Relaxed structures: P63/mmc Co(10-10) on Pnma SnSe(100)

4 cells of Co(10-10) on 2 of SnSe(100), with [1-21-3] along [001]; the film is strained by +0.8% and −4.8% in the plane and +2.2% along its normal. The learned potential PET-MAD placed the film on the substrate, for up to three pairs of terminations. DFT then relaxed up to 6 Å on each side of the interface, with the rest of the substrate held and the rest of the film rigid, and the same atoms of each slab alone.

The interface (Co48Se16Sn16), relaxed in r2SCAN+rVV10:
80
Lattice="0 4.6081 0 -8.2244 0 0 0 0 48" pbc="T T F"
Sn -5.156 4.126 7.076
Sn -1.044 4.126 7.076
Se -7.212 2.27 7.381
Se -3.1 2.27 7.381
Se -5.158 4.575 9.778
Se -1.046 4.575 9.778
Sn -7.215 1.81 10.081
Sn -3.103 1.81 10.081
Sn -5.14 2.869 12.84
Sn -1.028 2.869 12.84
Se -7.196 0.089 13.176
Se -3.084 0.089 13.176
Se -5.14 2.393 15.565
Se -1.028 2.393 15.565
Sn -7.196 0.565 15.9
Sn -3.084 0.565 15.9
Sn -5.14 4.043 18.583
Sn -1.028 4.043 18.583
Se -7.196 2.216 18.919
Se -3.084 2.216 18.919
Se -5.14 4.519 21.308
Se -1.028 4.519 21.308
Sn -7.196 1.739 21.643
Sn -3.084 1.739 21.643
Sn -1.047 3.158 24.003
Sn -5.108 3.112 24.129
Se -3.062 0.288 24.511
Se -7.215 0.209 24.589
Se -5.02 2.611 27.028
Sn -6.905 0.731 27.423
Sn -3.091 4.551 27.533
Se -0.868 2.662 27.73
Co -4.013 2.115 29.288
Co -6 3.373 29.252
Co -8.196 4.32 29.311
Co -1.852 1.139 29.352
Co -6.053 0.971 30.091
Co -8.041 2.111 30.08
Co -1.981 3.359 30.095
Co -3.977 4.5 30.11
Co -5.022 2.739 31.407
Co -0.904 0.439 31.484
Co -2.961 1.588 31.485
Co -7.078 3.894 31.462
Co -0.902 2.741 32.227
Co -5.02 0.436 32.267
Co -7.068 1.591 32.28
Co -2.965 3.887 32.284
Co -3.999 2.166 33.642
Co -6.045 3.323 33.64
Co -1.933 1.025 33.654
Co -8.105 4.463 33.65
Co -6.049 1.016 34.441
Co -8.105 2.163 34.433
Co -1.932 3.323 34.435
Co -3.988 4.471 34.441
Co -0.908 0.441 35.85
Co -2.964 1.593 35.85
Co -5.021 2.745 35.85
Co -7.077 3.897 35.85
Co -5.02 0.441 36.578
Co -7.077 1.593 36.578
Co -0.908 2.745 36.578
Co -2.964 3.897 36.578
Co -1.936 1.016 38.033
Co -3.993 2.169 38.033
Co -6.049 3.321 38.033
Co -8.105 4.473 38.033
Co -6.049 1.016 38.76
Co -8.105 2.169 38.76
Co -1.936 3.321 38.76
Co -3.993 4.473 38.76
Co -0.908 0.441 40.215
Co -2.964 1.593 40.215
Co -5.021 2.745 40.215
Co -7.077 3.897 40.215
Co -5.02 0.441 40.943
Co -7.077 1.593 40.943
Co -0.908 2.745 40.943
Co -2.964 3.897 40.943

The strained slab of P63/mmc Co(10-10) alone (Co48), relaxed in r2SCAN+rVV10:
48
Lattice="0 4.6081 0 -8.2244 0 0 0 0 25.6" pbc="T T F"
Co -1.933 1.022 7.031
Co -3.989 2.174 7.031
Co -6.045 3.326 7.031
Co -8.101 4.478 7.031
Co -6.045 1.022 7.725
Co -8.101 2.174 7.725
Co -1.933 3.326 7.725
Co -3.989 4.478 7.725
Co -0.905 0.446 9.133
Co -2.961 1.598 9.133
Co -5.017 2.75 9.133
Co -7.073 3.902 9.133
Co -5.017 0.446 9.932
Co -7.073 1.598 9.932
Co -0.905 2.75 9.932
Co -2.961 3.902 9.932
Co -1.933 1.022 11.328
Co -3.989 2.174 11.328
Co -6.045 3.326 11.328
Co -8.101 4.478 11.328
Co -6.045 1.021 12.113
Co -8.101 2.174 12.113
Co -1.933 3.326 12.113
Co -3.989 4.478 12.113
Co -0.905 0.445 13.528
Co -2.961 1.597 13.528
Co -5.017 2.749 13.528
Co -7.074 3.901 13.528
Co -5.017 0.445 14.255
Co -7.074 1.597 14.255
Co -0.905 2.749 14.255
Co -2.961 3.901 14.255
Co -1.933 1.021 15.71
Co -3.989 2.173 15.71
Co -6.045 3.325 15.71
Co -8.101 4.477 15.71
Co -6.045 1.021 16.438
Co -8.101 2.173 16.438
Co -1.933 3.325 16.438
Co -3.989 4.477 16.438
Co -0.905 0.445 17.893
Co -2.961 1.597 17.893
Co -5.017 2.749 17.893
Co -7.074 3.901 17.893
Co -5.017 0.445 18.62
Co -7.074 1.597 18.62
Co -0.905 2.749 18.62
Co -2.961 3.901 18.62
